Relaxed structures from a DFT study of gaseous TeCl(NEtMe); name: chloro(ethylmethylamido)tellurium

They can include metastable forms and fragments. An ion may have rearranged or come apart. Learned potentials proposed many of the starting structures.

The neutral form of TeCl(NEtMe) (3 C, 1 Cl, 8 H, 1 N and 1 Te atoms, singlet), relaxed in ωB97X-D3(BJ):
14
pbc="F F F"
Te -1.83 0.438 1.659
Cl -2.71 1.699 -0.14
C 0.973 1.074 -0.655
C 0.924 0.199 0.596
N -0.344 -0.504 0.811
C -0.647 -1.549 -0.16
H 0.204 1.86 -0.612
H 0.808 0.486 -1.57
H 1.959 1.557 -0.74
H 1.718 -0.568 0.553
H 1.12 0.812 1.489
H -0.903 -1.145 -1.156
H -1.498 -2.146 0.194
H 0.227 -2.212 -0.268

The cation of TeCl(NEtMe) (3 C, 1 Cl, 8 H, 1 N and 1 Te atoms, charge +1, doublet), relaxed in ωB97X-D3(BJ):
14
pbc="F F F"
Te 0.461 -0.484 2.009
Cl 1.899 0.996 2.94
C -1.2 -1.605 -0.219
C -0.54 -0.345 -0.75
N 0.303 0.339 0.241
C 0.983 1.547 -0.206
H -0.462 -2.373 0.068
H -1.879 -1.395 0.626
H -1.821 -2.054 -1.008
H 0.101 -0.573 -1.619
H -1.298 0.383 -1.086
H 1.469 2.063 0.628
H 0.242 2.22 -0.665
H 1.742 1.281 -0.96

The anion of TeCl(NEtMe) (3 C, 1 Cl, 8 H, 1 N and 1 Te atoms, charge -1, doublet), relaxed in ωB97X-D3(BJ):
14
pbc="F F F"
Te -2.068 1.095 0.622
Cl -4.034 3.007 0.07
C 1.432 0.616 -0.74
C 0.863 0.226 0.629
N -0.503 -0.254 0.601
C -0.667 -1.574 0.038
H 0.808 1.405 -1.188
H 1.45 -0.242 -1.433
H 2.464 0.996 -0.647
H 1.516 -0.548 1.089
H 0.894 1.107 1.29
H -0.411 -1.635 -1.041
H -1.716 -1.887 0.142
H -0.028 -2.313 0.567

The neutral form of Te(NEtMe) (3 C, 8 H, 1 N and 1 Te atoms, doublet), relaxed in ωB97X-D3(BJ):
13
pbc="F F F"
Te -2.474 -0.416 1.08
C 0.939 1.128 0.672
C 0.494 -0.332 0.741
N -0.786 -0.578 0.086
C -0.754 -0.65 -1.364
H 1.909 1.259 1.179
H 0.198 1.774 1.168
H 1.054 1.469 -0.368
H 1.251 -0.984 0.268
H 0.404 -0.646 1.791
H -1.743 -0.933 -1.745
H -0.019 -1.408 -1.688
H -0.472 0.317 -1.819

The cation of Te(NEtMe) (3 C, 8 H, 1 N and 1 Te atoms, charge +1, singlet), relaxed in ωB97X-D3(BJ):
13
pbc="F F F"
Te 0.299 -1.194 2.069
C -1.634 0.81 0.477
C -0.42 0.431 -0.34
N 0.526 -0.491 0.32
C 1.695 -0.836 -0.5
H -2.252 -0.066 0.73
H -1.359 1.333 1.406
H -2.256 1.495 -0.118
H -0.711 -0.061 -1.285
H 0.17 1.321 -0.618
H 2.237 0.088 -0.754
H 1.349 -1.311 -1.431
H 2.357 -1.519 0.044

The anion of Te(NEtMe) (3 C, 8 H, 1 N and 1 Te atoms, charge -1, singlet), relaxed in ωB97X-D3(BJ):
13
pbc="F F F"
Te -0.102 -1.202 2.209
C -1.153 1.459 0.269
C -0.454 0.268 -0.374
N 0.605 -0.282 0.454
C 1.402 -1.213 -0.316
H -1.624 1.153 1.216
H -0.422 2.253 0.496
H -1.929 1.869 -0.402
H -1.214 -0.506 -0.64
H 0.002 0.599 -1.331
H 1.848 -0.7 -1.195
H 0.821 -2.088 -0.693
H 2.219 -1.61 0.307
